Relaxed surfaces of GeCu3Se4 (I-42m)

Miller indices refer to the conventional cell with roughly a = 5.5 Å, c = 11.0 Å. A slab's termination, or an adsorbate's site, needn't be the most stable one. Unless it was free, the lattice is the bulk crystal's, which may come from another functional.

A (001) slab (9 Cu, 3 Ge and 12 Se atoms), relaxed in r2SCAN:
24
Lattice="5.5119 0 0 0 5.5119 0 0 0 30.7873" pbc="T T F"
Cu 0 2.756 8.349
Se 3.988 1.146 8.403
Se 1.523 4.366 8.403
Cu 2.756 2.756 9.731
Ge 0 0 9.836
Se 1.387 1.416 11.262
Se 4.124 4.096 11.262
Cu 2.756 0 12.584
Cu 0 2.756 12.627
Se 4.14 1.361 13.986
Se 1.372 4.151 13.986
Cu 0 0 15.394
Ge 2.756 2.756 15.394
Se 1.372 1.361 16.802
Se 4.14 4.151 16.802
Cu 2.756 0 18.204
Cu 0 2.756 18.161
Se 4.124 1.416 19.525
Se 1.387 4.096 19.525
Ge 0 0 20.951
Cu 2.756 2.756 21.056
Se 1.523 1.146 22.384
Cu 0 2.756 22.439
Se 3.988 4.366 22.384

A (001) slab (9 Cu, 3 Ge and 12 Se atoms), relaxed in r2SCAN with the first 8 atoms held:
24
Lattice="5.5119 0 0 0 5.5119 0 0 0 29.3794" pbc="T T F"
Se 1.369 1.369 12.619
Se 4.143 4.143 12.619
Cu 2.756 0 13.986
Cu 0 2.756 13.986
Se 4.125 1.387 15.352
Se 1.387 4.125 15.352
Ge 0 0 16.76
Cu 2.756 2.756 16.76
Se 1.901 1.901 7.121
Se 3.595 3.595 7.121
Cu 5.508 2.757 8.358
Cu 2.757 5.508 8.358
Se 4.188 1.32 9.809
Se 1.32 4.188 9.809
Cu 0 0 11.235
Ge 2.756 2.756 11.176
Se 4.124 4.124 18.148
Se 1.385 1.385 18.194
Cu 5.448 2.786 19.589
Cu 2.786 5.448 19.589
Cu 0.663 0.663 20.593
Se 4.018 1.402 21.093
Se 1.402 4.018 21.093
Ge 3.79 3.79 21.656

A (101) slab (9 Cu, 3 Ge and 12 Se atoms), relaxed in r2SCAN with the first 10 atoms held:
24
Lattice="5.5119 0 0 -2.7559 6.1958 0 0 0 28.3497" pbc="T T F"
Se -1.369 4.388 11.407
Cu 0 2.518 12.007
Se 4.143 0.648 12.607
Cu 2.756 5.003 13.241
Se 1.369 3.17 13.859
Ge 2.756 1.292 14.475
Se -1.387 5.61 15.091
Cu 0 3.777 15.709
Se 4.143 1.937 16.343
Cu 0 0.066 16.943
Se 3.744 3.038 7.445
Cu -0.08 4.388 8.042
Cu -0.273 1.755 8.657
Se 1.534 5.717 8.875
Ge 2.764 3.752 9.521
Se 1.418 1.866 10.209
Cu 0.057 6.168 10.703
Se 1.391 4.392 17.518
Cu 2.842 2.626 18.243
Se 1.419 0.767 18.727
Ge 0.042 5.041 19.448
Cu -0.408 1.15 20.15
Se -1.384 3.257 20.113
Se 1.415 5.578 21.233

A (112) slab (12 Cu, 4 Ge and 16 Se atoms), relaxed in r2SCAN with the first 16 atoms held:
32
Lattice="6.7811 0 0 0 7.7949 0 0 0 24.5174" pbc="T T F"
Se 4.58 0 10.273
Se 1.149 1.961 10.259
Se 4.566 3.897 10.293
Se 1.149 5.834 10.259
Ge 2.301 0 11.069
Cu 5.691 1.949 11.069
Cu 2.301 3.897 11.069
Cu 5.691 5.846 11.069
Se 5.69 1.936 13.449
Se 5.69 5.859 13.449
Se 2.326 0 13.483
Se 2.34 3.897 13.462
Cu 0.061 0 14.258
Cu 3.451 1.949 14.258
Ge 0.061 3.897 14.258
Cu 3.451 5.846 14.258
Se 3.459 1.96 7.029
Se 0.048 3.897 7.047
Se 3.459 5.835 7.029
Se 0.067 0 7.27
Cu 4.603 0 7.841
Cu 1.193 1.956 7.847
Cu 1.193 5.839 7.847
Ge 4.573 3.897 7.865
Se 6.661 0 16.661
Se 3.468 1.871 16.668
Se 0.083 3.897 16.684
Se 3.468 5.924 16.668
Cu 4.543 3.897 16.839
Cu 1.188 1.861 16.87
Cu 1.188 5.934 16.87
Ge 4.526 0 17.943

A (110) slab (9 Cu, 3 Ge and 12 Se atoms), relaxed in r2SCAN with the first 8 atoms held:
24
Lattice="6.7811 0 0 -2.3009 6.3788 0 0 0 23.8961" pbc="T T F"
Cu 0 0 10.967
Se -0.039 2.394 10.967
Ge 2.24 3.189 10.967
Se 2.215 5.604 10.967
Cu 3.391 0 12.916
Se 3.392 2.38 12.929
Cu -1.15 3.189 12.916
Se -1.149 5.57 12.904
Se -0.08 2.413 6.833
Se 2.184 5.635 6.833
Ge 6.433 0.244 7.628
Cu 1.857 3.458 7.618
Cu -1.088 3.114 8.909
Cu 1.182 6.345 8.909
Se 3.392 2.38 9.032
Se -1.106 5.54 9.032
Se 0.072 2.411 14.826
Se 2.237 5.493 14.826
Ge -2.291 6.372 14.881
Cu 2.426 3.059 15.04
Cu 3.082 0.182 16.272
Cu 5.355 3.417 16.272
Se -1.265 5.651 16.888
Se 3.5 2.305 16.953

A (102) slab (18 Cu, 6 Ge and 24 Se atoms), relaxed in r2SCAN:
48
Lattice="5.5119 0 0 0 15.6427 0 0 0 23.9581" pbc="T T F"
Se 1.43 4.004 6.805
Se 1.321 0.176 6.877
Se 1.321 7.887 7.038
Se 1.562 11.903 6.987
Ge 2.417 2.077 7.607
Cu 2.379 9.884 7.612
Cu 2.417 5.918 7.654
Cu 2.387 13.92 7.665
Cu 0.213 3.999 8.875
Cu 0.228 11.813 8.89
Cu 0.086 0.035 8.979
Ge 0.035 7.908 9.018
Se 4.238 2.069 9.074
Se 4.24 5.888 9.07
Se 4.207 9.935 9.07
Se 4.224 13.711 9.072
Se 1.425 0.086 10.987
Cu 2.821 2.033 11.016
Se 1.426 3.971 10.955
Cu 2.794 5.94 10.969
Se 1.428 7.923 11.008
Cu 2.825 9.871 11.012
Se 1.383 11.777 11.003
Ge 2.795 13.744 11.038
Cu 0.065 0.067 12.942
Ge 0.039 3.999 12.92
Cu 0.07 7.872 12.946
Se 4.183 9.82 12.95
Se 4.181 2.014 12.971
Se 4.139 5.966 12.956
Cu 0.038 11.802 12.989
Se 4.182 13.772 13.003
Se 1.482 0.031 14.884
Se 1.468 4.032 14.886
Se 1.451 7.808 14.888
Ge 2.791 9.835 14.94
Se 1.484 11.855 14.888
Cu 2.842 2.065 14.979
Cu 2.984 5.93 15.068
Cu 2.969 13.744 15.083
Cu 5.143 3.823 16.293
Cu 5.135 7.859 16.346
Cu 5.173 11.825 16.304
Ge 5.173 0.023 16.351
Se 4.077 9.855 16.92
Se 4.318 5.84 16.971
Se 4.077 1.924 17.081
Se 4.186 13.739 17.153

A (111) slab (18 Cu, 6 Ge and 24 Se atoms), relaxed in r2SCAN with the first 20 atoms held:
48
Lattice="7.7949 0 0 -3.8975 11.7627 0 0 0 24.7171" pbc="T T F"
Cu 0 5.236 10.293
Ge 3.897 5.236 10.293
Se 3.897 0.687 10.747
Se 0 0.679 10.771
Cu 1.949 1.972 11.212
Cu 5.846 1.972 11.212
Se -1.961 9.143 11.665
Se 1.961 9.143 11.665
Ge 0 10.471 12.131
Cu 3.897 10.471 12.131
Se 0 5.923 12.586
Se 3.897 5.914 12.609
Cu -1.949 7.208 13.051
Cu 1.949 7.208 13.051
Se 1.961 2.616 13.503
Se 5.834 2.616 13.503
Ge 0 3.944 13.97
Cu 3.897 3.944 13.97
Se 0 11.15 14.448
Se 3.897 11.158 14.425
Se 0 1.706 6.986
Se 3.897 1.862 7.021
Cu 1.936 2.605 7.904
Cu 5.859 2.605 7.904
Se -1.936 10.351 7.975
Se 1.936 10.351 7.975
Cu 0 11.755 8.393
Ge 3.897 11.599 8.475
Se 3.897 7.143 8.884
Se 0 7.175 9.012
Cu -1.926 8.419 9.361
Cu 1.926 8.419 9.361
Se 1.926 3.906 9.822
Se 5.869 3.906 9.822
Cu 1.918 0.712 15.009
Cu 5.877 0.712 15.009
Cu 0 8.967 15.225
Se -2.039 7.875 15.359
Se 2.039 7.875 15.359
Cu 1.956 5.71 16.095
Cu 5.839 5.71 16.095
Ge 3.897 9.375 16.147
Se 0 4.46 16.316
Se 3.897 4.492 16.399
Cu 0 2.178 16.915
Ge 3.897 2.188 16.946
Se 1.957 1.008 17.413
Se 5.838 1.008 17.413

A (213) slab (15 Cu, 5 Ge and 20 Se atoms), relaxed in r2SCAN with the first 16 atoms held:
40
Lattice="6.7811 0 0 2.2401 12.1196 0 0 0 24.1549" pbc="T T F"
Se 1.149 0.426 10.154
Ge 4.541 10.441 10.418
Se 4.566 2.285 10.696
Cu 5.691 0.201 10.931
Se 1.149 4.162 11.173
Cu 2.301 2.081 11.444
Se 4.58 6.051 11.702
Cu 5.691 3.962 11.957
Se 7.93 7.947 12.205
Ge 2.301 5.842 12.469
Se 4.566 9.806 12.747
Cu 5.691 7.722 12.982
Se 7.93 11.683 13.224
Cu 2.301 9.602 13.495
Se 2.34 1.452 13.753
Cu 5.691 11.482 14.008
Se 3.591 1.688 6.793
Se 6.946 3.222 7.578
Se 3.545 5.166 8.082
Cu 1.709 1.526 8.181
Cu 6.263 12.097 8.169
Ge 4.697 3.108 8.386
Se 6.89 6.852 8.743
Cu 1.292 4.858 8.863
Se 3.501 8.851 9.002
Cu 4.676 6.789 9.393
Se 6.845 10.559 9.707
Cu 8.105 8.464 9.863
Se 5.734 3.368 14.272
Cu 3.454 3.267 14.549
Ge 6.835 1.223 14.611
Se 2.392 5.301 14.836
Cu 6.858 5.24 15.019
Se 5.761 7.24 15.329
Cu 3.472 7.249 15.512
Se 2.282 9.158 15.857
Se 5.783 11.035 16.34
Cu 3.481 11.074 16.512
Ge 6.792 8.923 16.84
Se 6.716 0.803 16.87
